Relaxed surfaces of Zn3Ga2O6 (R3m)

Miller indices refer to the conventional cell with roughly a = 3.2 Å, c = 41.5 Å. A slab's termination, or an adsorbate's site, needn't be the most stable one. Unless it was free, the lattice is the bulk crystal's, which may come from another functional.

A (11-20) slab (14 Ga, 42 O and 21 Zn atoms), relaxed in r2SCAN:
77
Lattice="5.5161 0 0 1.8387 13.8327 0 0 0 23.4942" pbc="T T F"
O 3.589 0.827 6.711
O 3.51 4.512 6.676
O 5.633 2.863 6.766
Ga 3.809 2.682 6.875
Zn 5.31 5.195 6.95
O 5.517 7.117 6.923
Zn 7.041 13.758 7.106
Zn 3.995 8.146 7.213
O 3.91 10.047 7.245
O 7.089 11.845 7.235
Ga 5.508 10.94 7.574
Zn 2.778 5.285 8.343
Zn 2.734 0.203 8.44
O 0.844 0.675 8.428
Ga 0.925 2.734 8.391
O 2.782 2.625 8.508
O 0.917 4.73 8.502
O 2.817 7.293 8.483
Zn 6.462 7.824 8.479
Ga 2.752 10.944 8.675
O 6.478 9.85 8.794
O 4.547 12.022 8.8
Zn 0.027 0.055 10.138
O 3.688 0.701 10.113
Ga 3.71 2.71 10.11
O 5.578 2.681 10.09
O 3.659 4.7 10.065
Zn 5.527 5.332 10.128
O 5.52 7.305 10.141
Zn 3.672 7.962 10.159
O 3.681 9.955 10.22
O 1.844 11.895 10.222
Ga 5.519 10.924 10.306
Zn 2.807 0.062 11.747
O 0.944 0.703 11.747
Ga 0.943 2.699 11.747
O 2.814 2.719 11.747
O 0.911 4.679 11.747
Zn 2.787 5.301 11.747
O 2.756 7.288 11.747
Zn 6.425 7.955 11.747
O 6.431 9.94 11.747
Ga 2.763 10.924 11.747
O 4.615 11.909 11.747
Ga 5.519 10.924 13.189
Zn 3.672 7.962 13.335
O 3.681 9.955 13.274
O 1.844 11.895 13.272
Zn 0.027 0.055 13.356
O 3.688 0.701 13.381
Ga 3.71 2.71 13.385
O 5.578 2.681 13.404
O 3.659 4.7 13.43
Zn 5.527 5.332 13.367
O 5.52 7.305 13.353
O 6.478 9.85 14.7
O 4.547 12.022 14.694
Ga 2.752 10.944 14.819
O 2.782 2.625 14.986
O 0.917 4.73 14.992
O 2.817 7.293 15.012
Zn 6.462 7.824 15.016
Zn 2.734 0.203 15.054
O 0.844 0.675 15.066
Ga 0.925 2.734 15.103
Zn 2.778 5.285 15.151
Ga 5.508 10.94 15.92
O 3.91 10.047 16.249
Zn 3.995 8.146 16.281
O 7.089 11.845 16.259
Zn 7.041 13.758 16.388
Zn 5.31 5.195 16.544
Ga 3.809 2.682 16.619
O 5.517 7.117 16.572
O 5.633 2.863 16.728
O 3.589 0.827 16.783
O 3.51 4.512 16.818

A (10-11) slab (8 Ga, 24 O and 12 Zn atoms), relaxed in r2SCAN with the first 22 atoms held:
44
Lattice="3.1847 0 0 -1.5924 13.8632 0 0 0 23.9049" pbc="T T F"
O 0 10.072 9.722
Zn 0 8.11 9.852
O 0 4.79 10.073
Ga 0 2.796 10.206
O 0 0.802 10.338
Ga 1.592 11.079 10.576
O 1.592 7.493 10.815
Zn 1.592 5.531 10.945
O 1.592 2.856 11.123
Zn 1.592 0.184 11.301
O 0 12.085 11.431
O 1.592 10.255 12.474
Zn 1.592 8.293 12.604
O 1.592 4.973 12.825
Ga 1.592 2.979 12.958
O 1.592 0.985 13.09
Ga 0 11.262 13.328
O 0 7.676 13.567
Zn 0 5.714 13.697
O 0 3.039 13.875
Zn 0 0.367 14.053
O 1.592 12.268 14.183
O 1.592 4.424 7.075
O 1.592 10.013 7.201
O 1.592 0.766 7.341
Ga 1.592 2.605 7.421
Zn 1.592 8.134 7.407
Zn 0 5.121 8.025
O 0 7.242 7.968
Ga 0 10.899 8.016
Zn 0 0.184 8.385
O 0 2.691 8.388
O 1.592 12.023 8.713
O 0 10.383 15.123
Zn 0 8.433 15.475
O 0 5.158 15.624
O 0 1.022 15.898
Ga 0 3.158 15.864
Ga 1.592 11.492 15.911
Zn 1.592 5.992 16.262
O 1.592 7.845 16.345
Zn 1.592 0.351 16.624
O 1.592 3.104 16.709
O 0 12.29 16.759

A (11-26) slab (14 Ga, 42 O and 21 Zn atoms), relaxed in r2SCAN with the first 29 atoms held:
77
Lattice="5.5161 0 0 1.8387 14.1946 0 0 0 25.9289" pbc="T T F"
O 1.839 13.948 11.116
Ga 5.516 13.948 11.116
O 6.436 7.217 11.2
Ga 2.758 8.141 11.413
O 3.677 1.701 11.564
O 4.597 9.064 11.625
Zn 5.516 2.365 11.717
Zn 4.597 10.98 12.066
O 5.516 4.282 12.158
O 2.758 11.643 12.219
Zn 3.677 4.943 12.311
Ga 2.758 13.591 12.667
O 4.597 13.59 12.667
O 3.677 6.859 12.752
Ga 5.516 7.784 12.965
O 0.919 1.344 13.116
O 1.839 8.707 13.177
Zn 2.758 2.008 13.269
Zn 1.839 10.623 13.618
O 2.758 3.924 13.71
O 5.516 11.286 13.771
Zn 0.919 4.586 13.862
O 1.839 13.233 14.219
Ga 5.516 13.233 14.219
O 0.919 6.502 14.304
Ga 2.758 7.426 14.516
O 3.677 0.987 14.668
O 4.597 8.35 14.729
Zn 5.516 1.65 14.821
O 2.198 9.893 7.322
O 5.631 12.819 7.441
Zn 1.596 11.633 7.527
O 0.179 0.766 7.906
Ga 3.889 0.431 7.961
O 3.525 2.264 8.187
Zn 5.356 2.847 8.572
Ga 3.085 9.165 8.659
O 4.811 9.8 8.874
Zn 4.631 11.872 8.863
O 5.477 4.758 8.978
O 2.74 12.381 9.009
Zn 3.916 5.671 9.381
O 2.808 0.044 9.518
Ga 0.947 0.171 9.45
O 3.576 7.544 9.634
O 0.946 2.089 10.043
Zn 2.808 2.651 9.987
Ga 5.634 8.708 10.121
O 1.901 9.467 10.236
Zn 1.86 11.514 10.518
O 2.789 4.616 10.552
Zn 0.922 5.172 10.617
O 5.504 11.984 10.659
O 5.513 3.566 15.252
Zn 4.61 10.332 15.3
O 2.752 10.863 15.299
Zn 3.643 4.065 15.422
O 3.599 6.121 15.707
Ga 5.396 6.916 15.804
O 4.588 12.88 15.777
Ga 2.73 12.846 15.879
O 1.912 8.115 16.303
O 0.814 0.614 16.352
Zn 2.71 1.145 16.492
Zn 1.671 10.096 16.717
O 2.715 3.148 16.871
Zn 0.888 3.813 17.035
O 6.2 5.833 17.053
O 5.356 10.613 17.101
Ga 2.393 6.537 17.269
Ga 5.634 12.465 17.345
O 1.942 12.22 17.401
Zn 5.151 1.106 17.847
O 3.595 0.024 17.928
O 5.305 2.911 18.343
Zn 3.865 4.087 18.331
O 3.226 5.777 18.62

A (11-23) slab (14 Ga, 42 O and 21 Zn atoms), relaxed in r2SCAN with the first 29 atoms held:
77
Lattice="5.5161 0 0 -0.9194 13.9241 0 0 0 24.7886" pbc="T T F"
O 0 2.298 10.44
Ga 3.677 2.298 10.44
O 3.677 4.284 10.669
Zn 0 4.96 10.747
O 0 6.914 10.972
Zn 3.677 7.589 11.049
O 3.677 9.542 11.274
Ga 0 10.484 11.383
O 1.839 11.426 11.491
Zn 1.839 13.379 11.716
O 0.919 0.13 11.794
Ga 0.919 2.116 12.022
O 2.758 2.116 12.022
O 0.919 4.102 12.251
Zn 2.758 4.778 12.329
O 2.758 6.732 12.554
Zn 0.919 7.406 12.631
O 0.919 9.36 12.856
Ga 2.758 10.302 12.964
O 4.597 11.243 13.073
Zn 4.597 13.197 13.298
O 2.758 13.872 13.375
O 0 1.933 13.604
Ga 3.677 1.934 13.604
O 3.677 3.919 13.833
Zn 0 4.596 13.911
O 0 6.55 14.135
Zn 3.677 7.224 14.213
O 3.677 9.178 14.438
O 3.386 0.927 6.757
Zn 5.181 0.594 7.121
O -0.019 2.593 7.191
Ga 3.633 2.755 7.237
O 3.514 4.585 7.249
Zn -0.319 5.398 7.641
O 0.009 7.232 7.738
Zn 3.955 8.16 8.169
O 3.935 10.035 8.281
Zn 1.77 13.741 8.397
O 0.835 0.374 8.508
O 1.632 11.772 8.512
Ga 0.04 10.858 8.707
Ga 0.862 2.625 8.8
O 2.696 2.526 8.859
O 0.84 4.554 8.976
Zn 2.749 5.092 9.071
O 2.82 7.071 9.289
Zn 0.953 7.652 9.408
O 0.966 9.606 9.806
Ga 2.76 10.716 9.875
O 3.622 0.322 10.078
O 4.571 11.696 10.105
Zn 4.567 13.66 10.179
Ga 0.008 10.148 14.414
O 1.855 11.133 14.536
O 0.019 13.692 14.915
Zn 1.847 13.039 15.038
O 2.784 1.806 15.196
Ga 0.929 1.731 15.291
O 0.868 3.728 15.484
Zn 2.762 4.261 15.643
O 0.886 8.909 15.663
O 2.831 6.285 15.77
Zn 0.984 6.948 15.832
O 4.552 11.121 16.031
Ga 2.778 10.054 16.108
Zn 4.438 13.068 16.405
O 2.625 13.637 16.74
Ga 3.82 1.544 16.806
O 0.14 1.36 16.891
Zn -0.238 4.257 17.011
Zn 3.991 7.107 17.11
Ga 0.064 9.88 17.122
O 3.625 3.344 17.209
O 0.035 6.086 17.296
O 3.983 8.96 17.35
O 1.648 10.619 17.499
